Relaxed structures: P63/mmc Mg(0001) on I41md NbP(103)

15 cells of Mg(0001) on 5 of NbP(103), with [25-70] along [3-5-1]; the film is strained by +2.1% and −3.5% in the plane and +0.3% along its normal. The learned potential PET-MAD placed the film on the substrate, for up to three pairs of terminations. DFT then relaxed up to 6 Å on each side of the interface, with the rest of the substrate held and the rest of the film rigid, and the same atoms of each slab alone.

The interface (Mg75Nb50P50), relaxed in r2SCAN+rVV10:
175
Lattice="-8.3358 -7.5827 0 8.3358 -7.5827 0 0 0 38.4" pbc="T T F"
P 0.002 -14.83 7.621
P -4.999 -7.247 7.621
P -1.665 -7.247 7.621
P 1.669 -7.247 7.621
P 5.003 -7.247 7.621
Nb -1.666 -12.955 7.709
Nb 1.668 -12.955 7.709
Nb -3.333 -5.372 7.709
Nb 0.001 -5.372 7.709
Nb 3.336 -5.372 7.709
Nb -5 -9.62 8.115
Nb -1.666 -9.62 8.115
Nb 1.669 -9.62 8.115
Nb 5.003 -9.62 8.115
Nb 0.002 -2.038 8.115
P -3.333 -11.349 8.483
P 0.002 -11.349 8.483
P 3.336 -11.35 8.483
P -1.666 -3.767 8.483
P 1.669 -3.767 8.483
Nb -6.668 -7.454 9.714
Nb -3.334 -7.454 9.714
Nb 0.001 -7.454 9.714
Nb 3.335 -7.454 9.714
Nb 6.669 -7.454 9.714
Nb -1.666 -11.821 10.413
Nb 1.668 -11.821 10.413
Nb -3.333 -4.239 10.413
Nb 0.001 -4.239 10.413
Nb 3.335 -4.239 10.413
P -5.003 -9.255 10.479
P -1.669 -9.255 10.479
P 1.666 -9.255 10.479
P 5 -9.255 10.479
P -0.001 -1.672 10.479
P -0.001 -13.643 11.058
P -5.002 -6.06 11.058
P -1.668 -6.06 11.058
P 1.666 -6.06 11.058
P 5.001 -6.06 11.058
Nb -3.334 -9.668 12.315
Nb 0 -9.668 12.315
Nb 3.334 -9.668 12.315
Nb -1.667 -2.085 12.315
Nb 1.667 -2.085 12.315
P -1.667 -11.476 12.946
P 1.667 -11.476 12.946
Nb -6.669 -6.426 12.941
Nb -3.334 -6.426 12.941
Nb 0 -6.426 12.941
Nb 3.334 -6.426 12.941
Nb 6.669 -6.426 12.941
P -3.334 -3.894 12.946
P 0 -3.894 12.946
P 3.334 -3.894 12.946
P -5.006 -8.227 13.58
P -1.663 -8.226 13.579
P 1.664 -8.226 13.579
P 5.001 -8.222 13.571
P 0.004 -0.643 13.578
Nb -3.334 -11.857 14.818
Nb 0.004 -11.859 14.823
Nb 3.331 -11.867 14.815
Nb -1.664 -4.284 14.819
Nb 1.662 -4.276 14.824
P -1.645 -13.665 15.446
P -3.333 -6.093 15.443
P 3.312 -6.081 15.446
Nb -6.667 -8.614 15.485
Nb -3.335 -8.624 15.462
Nb -0.002 -8.613 15.482
Nb 3.34 -8.611 15.46
Nb 6.662 -8.611 15.457
P -6.684 -6.095 15.471
P 0.013 -6.095 15.476
P 1.669 -10.406 16.031
P 5 -10.418 16.041
P -0.003 -2.823 16.036
P -5.008 -10.427 16.068
P -1.661 -10.425 16.068
Nb -4.989 -6.484 17.325
Nb -1.683 -6.479 17.335
Nb 5.003 -6.442 17.261
Nb -0.026 -14.082 17.373
Nb 1.694 -6.501 17.372
Nb 0.056 -10.846 17.869
Nb 3.295 -10.783 17.859
Nb -3.332 -10.729 17.91
Nb 1.608 -3.259 17.875
Nb -1.633 -3.208 17.863
P -6.627 -8.312 18.047
P -0.045 -8.312 18.039
P 3.451 -8.251 17.984
P 6.568 -8.256 17.971
P -3.338 -8.231 17.956
P -3.345 -4.88 18.415
P 3.391 -4.931 18.536
P 1.687 -12.62 18.551
P -1.725 -12.513 18.555
P -0.017 -5.033 18.564
Mg 1.893 -8.67 19.875
Mg -0.223 -1.084 19.897
Mg 5.055 -7.154 20.108
Mg 4.973 -10.159 20.276
Mg -6.024 -6.995 20.282
Mg -0.619 -6.998 20.291
Mg -3.316 -8.706 20.434
Mg -0.336 -13.155 20.524
Mg -0.762 -10.113 20.521
Mg 2.001 -5.548 20.521
Mg 2.434 -2.486 20.517
Mg -3.362 -11.806 20.637
Mg 2.159 -11.431 20.693
Mg -3.33 -5.658 20.742
Mg -0.56 -3.851 20.707
Mg 6.12 -8.614 22.768
Mg 0.564 -8.571 22.856
Mg -7.822 -7.115 22.938
Mg 3.314 -7.072 22.866
Mg 3.317 -10.049 23.022
Mg -5.043 -8.535 22.968
Mg -2.236 -7.146 23.017
Mg 6.071 -5.608 23.028
Mg 0.421 -11.611 23.086
Mg -2.343 -10.151 23.068
Mg -5.148 -5.516 23.075
Mg 0.436 -5.549 23.076
Mg 3.225 -4.054 23.081
Mg -2.322 -4.038 23.093
Mg 0.54 -2.505 23.066
Mg -0.511 -13.135 25.556
Mg -3.289 -11.619 25.556
Mg 2.268 -11.619 25.556
Mg -0.511 -10.102 25.556
Mg 5.046 -10.102 25.556
Mg -3.29 -8.586 25.556
Mg 2.268 -8.586 25.556
Mg -6.068 -7.069 25.556
Mg -0.511 -7.069 25.556
Mg 5.046 -7.069 25.556
Mg -3.289 -5.553 25.556
Mg 2.268 -5.553 25.556
Mg -0.511 -4.036 25.556
Mg 2.268 -2.52 25.556
Mg -0.511 -1.003 25.556
Mg 0.482 -14.657 28.157
Mg 0.482 -11.623 28.157
Mg -2.297 -10.107 28.157
Mg 3.261 -10.107 28.157
Mg -5.075 -8.59 28.157
Mg 0.482 -8.59 28.157
Mg 6.039 -8.59 28.157
Mg -2.297 -7.074 28.157
Mg 3.261 -7.074 28.157
Mg -5.075 -5.557 28.157
Mg 0.482 -5.557 28.157
Mg 6.039 -5.557 28.157
Mg -2.297 -4.041 28.157
Mg 3.261 -4.041 28.157
Mg 0.482 -2.524 28.157
Mg -0.511 -13.134 30.779
Mg -3.289 -11.617 30.779
Mg 2.268 -11.617 30.779
Mg -0.511 -10.101 30.779
Mg 5.046 -10.101 30.779
Mg -3.289 -8.584 30.779
Mg 2.268 -8.584 30.779
Mg -6.068 -7.068 30.779
Mg -0.511 -7.068 30.779
Mg 5.046 -7.068 30.779
Mg -3.289 -5.551 30.779
Mg 2.268 -5.551 30.779
Mg -0.511 -4.035 30.779
Mg 2.268 -2.518 30.779
Mg -0.511 -1.002 30.779

The strained slab of P63/mmc Mg(0001) alone (Mg75), relaxed in r2SCAN+rVV10:
75
Lattice="-8.3358 -7.5827 0 8.3358 -7.5827 0 0 0 24" pbc="T T F"
Mg -0.528 -13.132 6.78
Mg -3.307 -11.616 6.781
Mg 2.249 -11.618 6.789
Mg -0.525 -10.103 6.783
Mg 5.031 -10.1 6.782
Mg -3.302 -8.582 6.777
Mg 2.25 -8.583 6.78
Mg -6.083 -7.071 6.782
Mg -0.525 -7.071 6.78
Mg 5.03 -7.068 6.782
Mg 2.252 -5.55 6.78
Mg -3.308 -5.549 6.786
Mg -0.529 -4.037 6.791
Mg 2.249 -2.521 6.782
Mg -0.525 -0.999 6.779
Mg 0.481 -14.657 9.404
Mg 0.479 -11.625 9.406
Mg -2.298 -10.108 9.404
Mg 3.258 -10.109 9.403
Mg -5.075 -8.594 9.403
Mg 0.481 -8.592 9.404
Mg 6.038 -8.591 9.405
Mg -2.297 -7.075 9.402
Mg 3.259 -7.076 9.404
Mg -5.077 -5.561 9.407
Mg 0.48 -5.559 9.405
Mg 6.037 -5.559 9.404
Mg -2.301 -4.041 9.406
Mg 3.257 -4.044 9.404
Mg 0.479 -2.524 9.402
Mg -0.526 -13.14 12
Mg -3.305 -11.623 12
Mg 2.252 -11.623 12
Mg -0.526 -10.107 12
Mg 5.031 -10.107 12
Mg -3.305 -8.59 12
Mg 2.252 -8.59 12
Mg -6.084 -7.074 12
Mg -0.526 -7.074 12
Mg 5.031 -7.074 12
Mg -3.305 -5.557 12
Mg 2.252 -5.557 12
Mg -0.526 -4.041 12
Mg 2.252 -2.524 12
Mg -0.526 -1.008 12
Mg 0.467 -14.661 14.601
Mg 0.467 -11.628 14.601
Mg -2.312 -10.112 14.601
Mg 3.245 -10.112 14.601
Mg -5.091 -8.595 14.601
Mg 0.466 -8.595 14.601
Mg 6.024 -8.595 14.601
Mg -2.312 -7.079 14.601
Mg 3.245 -7.078 14.601
Mg -5.091 -5.562 14.601
Mg 0.467 -5.562 14.601
Mg 6.024 -5.562 14.601
Mg -2.312 -4.045 14.601
Mg 3.245 -4.045 14.601
Mg 0.466 -2.529 14.601
Mg -0.526 -13.139 17.223
Mg -3.305 -11.622 17.223
Mg 2.252 -11.622 17.223
Mg -0.526 -10.105 17.223
Mg 5.031 -10.105 17.223
Mg -3.305 -8.589 17.223
Mg 2.252 -8.589 17.223
Mg -6.084 -7.072 17.223
Mg -0.526 -7.072 17.223
Mg 5.031 -7.072 17.223
Mg -3.305 -5.556 17.223
Mg 2.252 -5.556 17.223
Mg -0.526 -4.039 17.223
Mg 2.252 -2.523 17.223
Mg -0.526 -1.006 17.223
